Relaxed surfaces of Ta4Ga2N (Pbam)

Miller indices refer to the conventional cell with roughly a = 7.3 Å, b = 9.9 Å, c = 3.1 Å. A slab's termination, or an adsorbate's site, needn't be the most stable one. Unless it was free, the lattice is the bulk crystal's, which may come from another functional.

A (010) slab (16 Ga, 8 N and 32 Ta atoms), relaxed in r2SCAN:
56
Lattice="6.0805 0 0 0 7.2059 0 0 0 34.6149" pbc="T T F"
N 1.52 3.348 7.687
Ta 3.044 2.352 8.392
Ta 6.077 2.352 8.392
Ga 3.206 6.732 8.721
Ga 5.915 6.732 8.721
Ta 1.52 4.709 9.223
Ta 4.56 4.523 9.497
Ta 1.52 0.965 10.354
Ta 4.56 1.089 10.494
Ga 0.126 3.19 11.146
Ga 2.914 3.19 11.146
Ta 3.042 5.909 11.592
Ta 6.079 5.909 11.592
N 1.52 0.002 12.393
N 4.56 7.193 12.375
Ta 0.006 1.319 13.155
Ta 3.034 1.319 13.155
Ga 3.056 4.054 13.63
Ga 6.065 4.054 13.63
Ta 1.52 6.191 14.332
Ta 4.56 6.214 14.323
Ta 1.52 2.607 15.358
Ta 4.56 2.599 15.359
Ga 0.004 0.449 16.055
Ga 3.037 0.449 16.055
Ta -0.001 4.913 16.52
Ta 3.041 4.913 16.52
N 1.52 3.608 17.31
N 4.56 3.598 17.305
Ta 0.001 2.293 18.095
Ta 3.04 2.293 18.095
Ga 3.044 6.757 18.56
Ga 6.077 6.757 18.56
Ta 1.52 4.606 19.256
Ta 4.56 4.599 19.256
Ta 1.52 0.992 20.292
Ta 4.56 1.015 20.283
Ga 0.015 3.152 20.985
Ga 3.025 3.152 20.985
Ta 3.047 5.887 21.46
Ta 6.074 5.887 21.46
N 1.52 0.012 22.24
N 4.56 7.204 22.222
Ta 0.002 1.297 23.023
Ta 3.039 1.297 23.023
Ga 3.166 4.016 23.469
Ga 5.955 4.016 23.469
Ta 1.52 6.117 24.121
Ta 4.56 6.241 24.261
Ta 1.52 2.682 25.118
Ta 4.56 2.497 25.392
Ga 0.166 0.474 25.893
Ga 2.874 0.474 25.893
Ta 0.004 4.854 26.223
Ta 3.036 4.854 26.223
N 4.56 3.858 26.928

A (010) slab (8 Ga, 4 N and 16 Ta atoms), relaxed in r2SCAN with the first 16 atoms held:
28
Lattice="3.0403 0 0 0 7.2059 0 0 0 34.1551" pbc="T T F"
Ga 0 3.155 11.919
Ta 0 5.896 12.379
N 1.52 0 13.167
Ta 0 1.31 13.955
Ga 0 4.051 14.415
Ta 1.52 6.205 15.115
Ta 1.52 2.602 16.148
Ga 0 0.448 16.848
Ta 0 4.913 17.307
N 1.52 3.603 18.096
Ta 0 2.293 18.884
Ga 0 6.758 19.344
Ta 1.52 4.604 20.043
Ta 1.52 1.001 21.077
Ga 0 3.155 21.776
Ta 0 5.896 22.236
Ta 0 4.87 7.697
N 1.52 3.48 8.16
Ta 0 2.34 9.076
Ga 0 6.854 9.351
Ta 1.52 4.609 10.213
Ta 1.52 1.005 11.23
N 1.52 0.005 23.048
Ta 0 1.362 23.812
Ga 0 4.095 24.299
Ta 1.52 6.247 24.936
Ta 1.52 2.522 25.887
Ga 0 0.461 26.66

A (111) slab (16 Ga, 8 N and 32 Ta atoms), relaxed in r2SCAN:
56
Lattice="7.821 0 0 1.1818 10.2477 0 0 0 25.1293" pbc="T T F"
Ta 4.52 3.4 7.789
Ta 1.911 2.196 7.855
Ga 7.095 2.548 8.052
Ta 1.167 10.12 8.085
Ga 2.818 7.92 8.168
N 7.158 9.112 8.375
N 2.691 3.996 8.484
Ga 6.195 5.401 8.559
Ta 8.121 7.257 8.55
Ta 5.093 0.811 8.726
Ga 3.76 10.168 8.948
Ta 5.464 8.114 9.173
Ta 3.6 5.692 9.364
Ta 0.945 4.457 9.54
Ta 3.364 2.696 10.231
Ta 0.645 1.446 10.269
Ta 7.864 9.328 10.585
Ga 1.776 7.163 10.747
Ga 5.867 1.987 11.079
Ta 7.006 6.386 11.07
N 1.524 3.235 11.225
N 6.002 8.314 11.198
Ta 3.935 0.061 11.366
Ga 5.072 4.482 11.377
Ga 2.54 9.494 11.739
Ta 4.232 7.306 11.903
Ta 2.483 4.974 12.128
Ta 7.58 3.747 12.289
Ta 2.153 1.907 12.84
Ta 7.25 0.68 13.001
Ta 6.683 8.596 13.226
Ga 8.375 6.408 13.39
Ga 4.66 1.172 13.753
Ta 5.798 5.593 13.763
N 0.388 2.418 13.904
N 4.912 7.587 13.932
Ga 3.865 3.667 14.05
Ta 3.908 9.515 14.059
Ga 1.318 8.738 14.383
Ta 3.05 6.574 14.544
Ta 6.369 2.958 14.898
Ta 1.267 4.208 14.861
Ta 0.967 1.197 15.589
Ta 7.315 10.209 15.765
Ta 5.451 7.787 15.956
Ga 7.155 5.733 16.182
Ta 4.639 4.842 16.403
Ga 3.538 0.253 16.57
N 7.042 1.658 16.646
Ta 2.794 8.645 16.579
N 3.757 6.79 16.754
Ta 1.927 5.781 17.044
Ga 8.096 7.981 16.961
Ga 2.637 3.106 17.078
Ta 5.212 2.253 17.34
Ta 7.821 3.458 17.275

A (120) slab (24 Ga, 12 N and 48 Ta atoms), relaxed in r2SCAN:
84
Lattice="3.0403 0 0 0 34.9209 0 0 0 27.1044" pbc="T T F"
Ta 1.52 22.899 7.738
Ta 1.52 5.541 7.774
N 1.52 34.744 7.764
Ga 0 3.284 8.029
Ga 0 20.591 8.016
Ga 0 7.696 8.201
Ga 0 25.061 8.166
Ta 1.52 15.6 8.616
Ta 1.52 32.961 8.614
Ta 0 0.639 8.712
Ta 0 17.951 8.861
N 1.52 11.731 9.362
N 1.52 29.12 9.352
Ta 0 10.267 9.499
Ta 0 27.663 9.477
Ta 0 13.194 9.635
Ta 0 30.59 9.627
Ta 0 5.339 10.115
Ta 0 22.736 10.072
Ta 1.52 25.319 10.445
Ta 1.52 7.92 10.479
Ga 0 2.63 10.673
Ga 0 20.059 10.66
Ga 0 15.687 10.818
Ga 0 33.16 10.793
Ta 1.52 0.451 11.376
Ta 1.52 17.878 11.356
N 1.52 5.969 11.531
N 1.52 23.378 11.493
Ta 1.52 11.428 11.696
Ta 1.52 28.853 11.672
Ga 0 9.26 12.299
Ga 0 26.677 12.261
Ga 0 31.034 12.345
Ga 0 13.602 12.366
Ta 1.52 3.995 12.508
Ta 1.52 21.436 12.491
Ta 0 6.613 12.931
Ta 0 24.038 12.9
Ta 0 16.141 13.515
Ta 0 33.58 13.487
N 1.52 0.191 13.552
Ta 0 1.723 13.618
N 1.52 17.652 13.552
Ta 0 19.162 13.589
Ta 0 11.266 14.205
Ta 0 28.691 14.173
Ta 1.52 13.867 14.613
Ta 1.52 31.309 14.597
Ga 0 21.702 14.738
Ga 0 4.269 14.759
Ga 0 8.626 14.844
Ga 0 26.044 14.805
Ta 1.52 6.45 15.432
Ta 1.52 23.876 15.408
N 1.52 11.925 15.612
N 1.52 29.334 15.574
Ta 1.52 17.426 15.748
Ta 1.52 34.853 15.729
Ga 0 2.143 16.311
Ga 0 19.616 16.286
Ga 0 15.245 16.444
Ga 0 32.673 16.432
Ta 1.52 27.383 16.625
Ta 1.52 9.984 16.659
Ta 0 12.568 17.032
Ta 0 29.964 16.989
Ta 0 4.713 17.478
Ta 0 22.11 17.469
Ta 0 7.64 17.627
Ta 0 25.037 17.605
N 1.52 23.572 17.742
N 1.52 6.184 17.753
Ta 0 17.352 18.243
Ta 0 34.664 18.392
Ta 1.52 2.343 18.49
Ta 1.52 19.704 18.489
Ga 0 10.243 18.938
Ga 0 27.607 18.903
Ga 0 14.712 19.088
Ga 0 32.019 19.075
N 1.52 0.56 19.34
Ta 1.52 29.763 19.33
Ta 1.52 12.404 19.367

A (101) slab (16 Ga, 8 N and 32 Ta atoms), relaxed in r2SCAN:
56
Lattice="7.821 0 0 0 9.8575 0 0 0 26.4868" pbc="T T F"
Ta 1.159 0.845 7.7
Ta 6.412 1.852 8.217
N 7.205 9.789 8.235
Ga 3.777 1.495 8.256
Ga 2.863 8.787 8.413
Ta 0.33 8.079 8.929
Ta 4.49 4.063 9.063
Ta 5.467 9.12 9.233
Ta 1.763 2.918 9.413
Ga 6.172 6.301 9.365
N 2.692 4.872 9.653
Ga 7.086 3.805 9.855
Ta 3.599 6.812 10.04
Ta 0.081 0.721 10.332
Ta 1.001 5.712 10.578
Ta 5.165 1.927 10.71
Ga 1.778 8.566 11.086
N 6.029 9.785 11.169
Ga 2.561 1.218 11.376
Ta 7.02 7.899 11.545
Ta 3.333 4.102 11.679
Ta 4.248 9.024 12.043
Ta 0.588 2.953 12.16
Ga 5.058 6.163 12.287
N 1.508 4.895 12.508
Ga 5.841 3.658 12.71
Ta 2.469 6.82 12.94
Ta 6.674 0.76 13.055
Ta 7.56 5.689 13.432
Ta 3.945 1.892 13.547
Ga 0.572 8.587 13.777
N 4.905 9.824 13.979
Ga 1.355 1.234 14.2
Ta 5.825 7.881 14.327
Ta 2.165 4.095 14.444
Ta 3.08 9.031 14.808
Ta 7.214 2.97 14.941
Ga 3.852 6.146 15.111
N 0.384 4.857 15.318
Ga 4.635 3.637 15.401
Ta 1.248 6.856 15.777
Ta 5.412 0.783 15.909
Ta 6.332 5.649 16.155
Ta 2.814 1.883 16.447
Ga 7.148 8.734 16.632
N 3.721 9.801 16.833
Ga 0.241 1.372 17.121
Ta 4.651 7.846 17.073
Ta 0.946 4.191 17.254
Ta 1.923 8.992 17.424
Ta 6.083 3.15 17.558
Ga 3.55 3.859 18.074
Ga 2.636 6.423 18.231
N 7.029 4.86 18.252
Ta 0.002 6.781 18.27
Ta 5.254 5.773 18.787

A (041) slab (24 Ga, 12 N and 48 Ta atoms), relaxed in r2SCAN:
84
Lattice="7.2059 0 0 0 15.6544 0 0 0 25.2752" pbc="T T F"
Ta 6.115 0.041 7.635
Ta 4.694 7.869 7.635
Ta 2.521 5.985 7.677
Ga 6.849 6.267 7.725
Ta 1.082 13.812 7.677
Ga 3.96 14.095 7.725
Ga 0.387 2.177 7.924
N 3.597 4.312 7.937
Ga 3.216 10.004 7.924
N 0.006 12.139 7.937
Ta 4.806 2.665 8.266
Ta 6.002 10.492 8.266
Ta 2.562 0.631 8.351
Ta 1.041 8.459 8.351
Ta 4.726 5.552 9.318
Ta 6.083 13.379 9.318
Ta 2.255 3.56 9.358
Ta 1.348 11.387 9.358
N 3.566 1.9 9.745
Ga 6.785 3.914 9.686
N 0.037 9.727 9.745
Ga 4.024 11.741 9.686
Ga 3.183 7.786 9.84
Ga 0.42 15.613 9.84
Ta 4.928 0.291 10.151
Ta 0.995 6.202 10.164
Ta 5.88 8.118 10.151
Ta 2.608 14.03 10.164
Ta 4.614 3.166 11.232
Ta 6.194 10.993 11.232
Ta 2.293 1.252 11.352
Ta 1.31 9.079 11.352
Ga 3.167 5.428 11.635
Ga 0.436 13.255 11.635
N 0.005 7.397 11.714
N 3.598 15.224 11.714
Ga 6.758 1.55 11.755
Ga 4.051 9.377 11.755
Ta 0.998 3.813 12.041
Ta 5.891 5.722 12.016
Ta 2.605 11.64 12.041
Ta 4.918 13.549 12.016
Ta 4.601 0.774 13.234
Ta 6.208 8.602 13.234
Ta 1.315 6.692 13.259
Ta 2.288 14.519 13.259
Ga 3.155 3.037 13.52
Ga 0.448 10.864 13.52
N 7.201 5.017 13.561
Ga 4.039 6.987 13.64
N 3.608 12.845 13.561
Ga 6.77 14.814 13.64
Ta 5.896 3.335 13.924
Ta 4.912 11.162 13.924
Ta 1.011 1.421 14.043
Ta 2.592 9.249 14.043
Ta 1.325 4.296 15.124
Ta 6.211 6.212 15.111
Ta 2.277 12.124 15.124
Ta 4.598 14.039 15.111
Ga 4.023 4.629 15.435
Ga 6.786 12.456 15.435
N 7.169 2.687 15.53
N 3.64 10.514 15.53
Ga 3.182 0.673 15.589
Ga 0.421 8.501 15.589
Ta 5.857 1.027 15.917
Ta 4.951 8.854 15.917
Ta 2.48 6.862 15.957
Ta 1.123 14.69 15.957
Ta 6.165 3.956 16.924
Ta 4.644 11.783 16.924
Ta 1.203 1.922 17.01
Ta 2.4 9.749 17.01
N 7.2 0.275 17.338
N 3.609 8.102 17.338
Ga 3.99 2.41 17.351
Ga 6.819 10.238 17.351
Ta 2.512 4.546 17.641
Ga 0.357 6.147 17.55
Ta 4.685 6.429 17.598
Ta 1.091 12.373 17.641
Ga 3.246 13.974 17.55
Ta 6.124 14.256 17.598
